Relaxed structures: bilayer WSe2

The layers stand free in vacuum.

One layer alone (2 Se and 1 W atoms), relaxed in r2SCAN+rVV10:
3
Lattice="3.2994 0 0 -1.6497 2.8573 0 0 0 25.92" pbc="T T F"
Se 0 1.905 14.589
W 1.65 0.952 16.254
Se 0 1.905 17.918
